Relaxed structures: P4/mmm MnAl(101) on Cmc21 Al4CO4(010)

2 cells of MnAl(101) on 1 of Al4CO4(010), with [010] along [100]; the film is strained by +2.7% and +1.0% in the plane and −2.0% along its normal. The learned potential PET-MAD placed the film on the substrate, for up to three pairs of terminations. DFT then relaxed up to 6 Å on each side of the interface, with the rest of the substrate held and the rest of the film rigid, and the same atoms of each slab alone.

The interface (64 Al, 10 C, 24 Mn and 40 O atoms), relaxed in r2SCAN+rVV10:
138
Lattice="5.7319 0 0 0 9.0732 0 0 0 48" pbc="T T F"
O 2.862 0.694 7.263
C 5.728 2.744 7.777
Al 1.529 1.727 8.042
Al 4.195 1.728 8.041
Al 2.863 8.577 8.717
O 2.862 2.646 8.872
O 1.36 0.247 9.144
O 4.367 0.248 9.143
Al 0.001 4.031 9.084
O 2.864 7.087 9.694
O 1.375 4.737 9.984
O 4.356 4.735 9.986
Al 5.729 9.025 10.152
Al 2.865 3.7 10.261
Al 1.549 6.362 10.768
Al 4.18 6.361 10.768
O 5.731 1.394 11.203
C 5.729 7.387 11.168
O 2.864 5.92 11.976
C 2.865 2.945 12.056
Al 1.32 1.898 12.348
Al 4.411 1.9 12.348
Al 0 8.337 12.868
O 1.462 0.299 13.172
O 4.27 0.299 13.172
O 0 2.708 13.235
Al 2.866 4.527 13.213
O 0 7.245 14.229
O 1.462 4.835 14.292
O 4.27 4.835 14.292
Al 2.866 9.064 14.251
Al 0 3.8 14.596
Al 1.311 6.432 15.133
Al 4.421 6.432 15.133
O 2.866 1.405 15.381
C 2.866 7.48 15.389
C 0 2.943 16.326
O 0 5.942 16.334
Al 1.555 1.895 16.581
Al 4.177 1.895 16.581
Al 2.866 8.337 17.118
O 1.404 0.299 17.422
O 4.327 0.299 17.422
O 2.866 2.708 17.485
Al 0 4.527 17.463
O 1.404 4.835 18.542
O 4.327 4.835 18.542
O 2.866 7.245 18.479
Al 0 9.064 18.501
Al 2.866 3.8 18.846
Al 1.555 6.432 19.383
Al 4.177 6.432 19.383
O 0 1.405 19.631
C 0 7.48 19.639
C 2.866 2.943 20.576
O 2.866 5.942 20.584
Al 1.311 1.895 20.831
Al 4.421 1.895 20.831
Al 0 8.337 21.368
O 1.462 0.299 21.672
O 4.27 0.299 21.672
O 0 2.708 21.735
Al 2.866 4.527 21.713
O 0 7.245 22.729
O 1.462 4.835 22.792
O 4.27 4.835 22.792
Al 2.866 9.064 22.751
Al 0 3.793 23.095
Al 1.313 6.433 23.637
Al 4.419 6.433 23.637
C 2.866 7.488 23.878
O 2.866 1.352 23.962
C 0 2.894 24.804
O 0 5.928 24.839
Al 1.55 1.87 25.152
Al 4.182 1.871 25.152
Al 2.866 8.39 25.593
Al 0 4.461 25.926
O 1.371 0.284 26.004
O 4.361 0.285 26.004
O 2.866 2.637 26.095
O 2.866 7.194 26.846
O 1.427 4.777 26.951
O 4.305 4.777 26.952
Al 0 0.041 27.172
Al 2.866 3.718 27.482
Al 1.531 6.389 27.7
Al 4.2 6.39 27.7
C 0 7.441 28.299
O 2.866 5.889 28.887
Al 5.73 0.069 29.878
Mn 1.458 2.317 29.892
Mn 4.27 2.317 29.893
Al 2.864 0.108 30.07
Al 2.864 4.532 30.159
Al 5.73 4.539 30.181
Mn 1.373 6.929 30.274
Mn 4.355 6.929 30.275
Mn 1.413 0.535 32.198
Mn 4.315 0.535 32.198
Al 2.864 2.753 32.201
Al 5.73 2.778 32.198
Mn 1.432 5.082 32.298
Mn 4.297 5.082 32.298
Al 2.864 7.382 32.342
Al 5.73 7.387 32.376
Al 2.864 1.034 34.411
Al 5.73 1.038 34.409
Mn 1.439 3.301 34.423
Mn 4.29 3.301 34.423
Al 2.864 5.587 34.467
Al 5.73 5.585 34.473
Mn 1.429 7.864 34.486
Mn 4.299 7.864 34.486
Mn 1.431 1.572 36.629
Mn 4.297 1.572 36.629
Al 2.864 3.84 36.629
Al 5.73 3.84 36.629
Mn 1.431 6.109 36.629
Mn 4.297 6.109 36.629
Al 2.864 8.377 36.629
Al 5.73 8.377 36.629
Al 2.864 2.09 38.771
Al 5.73 2.09 38.771
Mn 1.431 4.358 38.771
Mn 4.297 4.358 38.771
Al 2.864 6.626 38.771
Al 5.73 6.626 38.771
Mn 1.431 8.895 38.771
Mn 4.297 8.895 38.771
Al 2.864 0.339 40.913
Al 5.73 0.339 40.913
Mn 1.431 2.608 40.913
Mn 4.297 2.608 40.913
Al 2.864 4.876 40.913
Al 5.73 4.876 40.913
Mn 1.431 7.144 40.913
Mn 4.297 7.144 40.913

The strained slab of P4/mmm MnAl(101) alone (24 Al and 24 Mn atoms), relaxed in r2SCAN+rVV10:
48
Lattice="5.7319 0 0 0 9.0732 0 0 0 24" pbc="T T F"
Al 0.001 4.493 6.417
Al 2.866 4.493 6.417
Al 0.001 9.03 6.417
Al 2.866 9.03 6.417
Mn 1.434 2.233 6.501
Mn 4.3 2.233 6.501
Mn 1.434 6.77 6.501
Mn 4.3 6.77 6.501
Mn 1.434 0.503 8.707
Mn 4.3 0.503 8.707
Al 0.001 2.788 8.702
Al 2.866 2.788 8.702
Mn 1.434 5.04 8.707
Mn 4.3 5.04 8.707
Al 0.001 7.325 8.702
Al 2.866 7.325 8.702
Al 0.001 1.005 10.885
Al 2.866 1.005 10.885
Mn 1.434 3.277 10.888
Mn 4.3 3.277 10.888
Al 0.001 5.542 10.885
Al 2.866 5.542 10.885
Mn 1.434 7.813 10.888
Mn 4.3 7.813 10.888
Mn 1.434 1.527 13.071
Mn 4.3 1.527 13.071
Al 0.001 3.795 13.071
Al 2.866 3.795 13.071
Mn 1.434 6.064 13.071
Mn 4.3 6.064 13.071
Al 0.001 8.332 13.071
Al 2.866 8.332 13.071
Al 0.001 2.045 15.213
Al 2.866 2.045 15.213
Mn 1.434 4.313 15.213
Mn 4.3 4.313 15.213
Al 0.001 6.582 15.213
Al 2.866 6.582 15.213
Mn 1.434 8.85 15.213
Mn 4.3 8.85 15.213
Al 0.001 0.294 17.355
Al 2.866 0.294 17.355
Mn 1.434 2.563 17.355
Mn 4.3 2.563 17.355
Al 0.001 4.831 17.355
Al 2.866 4.831 17.355
Mn 1.434 7.099 17.355
Mn 4.3 7.099 17.355
